Relaxed point defects in Al2CS (Pna21)

Each is one defect in a periodic cell, named by the atoms that it adds and removes. Nearby atoms may have rearranged, and its site needn't be the most stable one. Unless it was free, the lattice is the bulk crystal's, which may come from another functional.

C in place of one S atom (Al80C41S39, charge -2), relaxed in r2SCAN:
160
Lattice="0 14.162 0 6.0141 7.081 -11.4544 -12.0282 7.081 -5.7272" pbc="T T T"
Al -5.709 14.813 -15.262
Al -2.704 17.09 -15.285
Al -5.686 21.847 -15.279
Al -2.684 24.15 -15.254
Al -5.306 18.855 -15.228
Al -2.315 13.022 -14.805
Al -2.309 20.087 -14.835
Al -5.32 25.929 -14.826
C -3.487 18.611 -14.38
C -6.437 20.31 -14.378
C -3.454 11.514 -14.324
C -6.459 13.267 -14.327
C -0.445 13.273 -14.323
S -3.507 15.04 -14.314
S -6.512 16.817 -14.315
S -0.503 16.823 -14.326
C -0.44 20.354 -14.324
S -3.5 22.13 -14.318
S -6.511 23.897 -14.326
S -0.497 23.906 -14.321
Al -3.369 18.331 -12.46
Al -6.31 20.58 -12.459
Al -3.338 11.248 -12.394
Al 2.718 11.262 -12.373
Al -6.349 13.527 -12.397
Al -0.328 13.531 -12.39
Al 2.695 18.325 -12.387
Al -0.313 20.623 -12.394
Al -3.712 15.309 -11.953
Al -6.715 16.552 -11.969
Al -0.706 16.562 -11.953
Al -3.699 22.379 -11.952
Al -0.688 9.48 -11.938
Al 2.316 15.286 -11.935
Al 2.36 22.428 -11.925
Al -6.716 23.62 -11.946
C -2.56 9.727 -11.458
C 3.514 9.756 -11.452
S -5.513 11.494 -11.459
S 0.495 11.503 -11.457
S -2.51 13.277 -11.455
S 3.497 13.288 -11.461
C -5.575 15.047 -11.459
C 0.437 15.059 -11.46
C -8.579 16.804 -11.456
C -2.576 16.825 -11.482
C 3.46 16.796 -11.462
S -5.516 18.575 -11.464
S 0.506 18.585 -11.459
S -8.508 20.355 -11.47
S -2.5 20.356 -11.469
S 3.506 20.364 -11.456
C -5.569 22.111 -11.481
C 0.472 22.146 -11.462
S -8.52 13.269 -11.447
C -8.577 23.887 -11.446
Al 0.342 7.712 -9.531
Al -8.712 10.001 -9.503
Al -2.678 9.987 -9.527
Al 3.364 10 -9.53
Al -5.701 14.782 -9.53
Al 0.329 14.795 -9.528
Al -8.7 17.063 -9.525
Al -2.688 17.08 -9.549
Al 3.342 17.065 -9.531
Al -5.694 21.865 -9.546
Al 3.704 5.936 -9.078
Al -5.323 11.76 -9.073
Al 0.706 11.765 -9.08
Al -2.311 13.015 -9.077
Al 3.724 12.998 -9.114
Al -5.32 18.846 -9.092
Al 0.7 18.845 -9.074
Al -8.332 20.096 -9.084
Al -2.308 20.098 -9.088
Al -8.345 12.977 -9.024
S -3.511 7.96 -8.598
S 2.504 7.96 -8.589
S -6.512 9.733 -8.602
S -0.5 9.735 -8.59
C -3.452 11.51 -8.594
C 2.564 11.512 -8.589
C -6.463 13.263 -8.59
C -0.444 13.268 -8.597
S -9.516 15.039 -8.59
S -3.51 15.046 -8.602
S 2.504 15.042 -8.597
S -6.514 16.818 -8.591
S -0.51 16.822 -8.607
C -9.469 18.589 -8.593
C -3.454 18.597 -8.6
C 2.567 18.588 -8.597
C -6.463 20.348 -8.599
C -0.444 20.354 -8.599
S -9.522 22.114 -8.596
C -9.489 11.492 -8.549
Al -0.328 6.442 -6.66
Al -6.349 6.456 -6.667
Al -3.338 11.249 -6.66
Al 2.684 11.249 -6.664
Al -6.359 13.529 -6.655
Al -0.325 13.527 -6.665
Al -9.365 18.33 -6.657
Al -3.331 18.338 -6.666
Al 2.679 18.328 -6.66
Al -9.682 11.241 -6.547
Al -9.734 8.248 -6.192
Al -3.711 8.221 -6.209
Al 2.308 8.213 -6.202
Al -6.751 9.489 -6.221
Al -0.694 9.464 -6.198
Al -9.713 15.285 -6.192
Al -3.703 15.312 -6.214
Al 2.314 15.3 -6.212
Al -6.714 16.558 -6.209
Al -0.693 16.562 -6.208
C -11.505 11.504 -5.762
S 0.501 4.416 -5.745
S -2.507 6.197 -5.723
C -11.593 8.037 -5.723
C -5.584 7.985 -5.736
C 0.442 7.957 -5.71
C -8.602 9.749 -5.747
C -2.564 9.725 -5.731
S -5.512 11.502 -5.731
S 0.495 11.499 -5.725
S -8.509 13.285 -5.742
S -2.507 13.279 -5.731
C -11.572 14.986 -5.747
C 0.445 15.049 -5.739
C -5.566 15.056 -5.733
C -8.578 16.813 -5.73
C -2.563 16.814 -5.735
S -11.542 18.585 -5.746
S -5.509 18.589 -5.73
S -8.521 20.357 -5.731
Al -5.69 7.719 -3.803
Al 0.325 7.668 -3.767
Al -2.676 9.986 -3.796
Al -5.679 14.793 -3.801
Al 0.32 14.808 -3.799
Al -2.658 17.077 -3.794
Al -5.307 4.689 -3.342
Al 0.682 4.656 -3.308
Al -2.282 5.929 -3.302
Al -5.316 11.765 -3.347
Al 0.689 11.772 -3.332
Al -2.31 13.024 -3.338
S -0.508 2.648 -2.885
C -3.448 4.431 -2.858
S -3.51 7.963 -2.87
S -0.499 9.731 -2.871
C -3.447 11.512 -2.865
C -0.447 13.282 -2.861
S -3.503 15.048 -2.867
C -0.433 6.165 -2.819
Al -0.337 13.614 -0.931
Al -0.155 6.145 -0.809
Al -0.691 9.392 -0.497
Al -0.504 2.721 -0.347
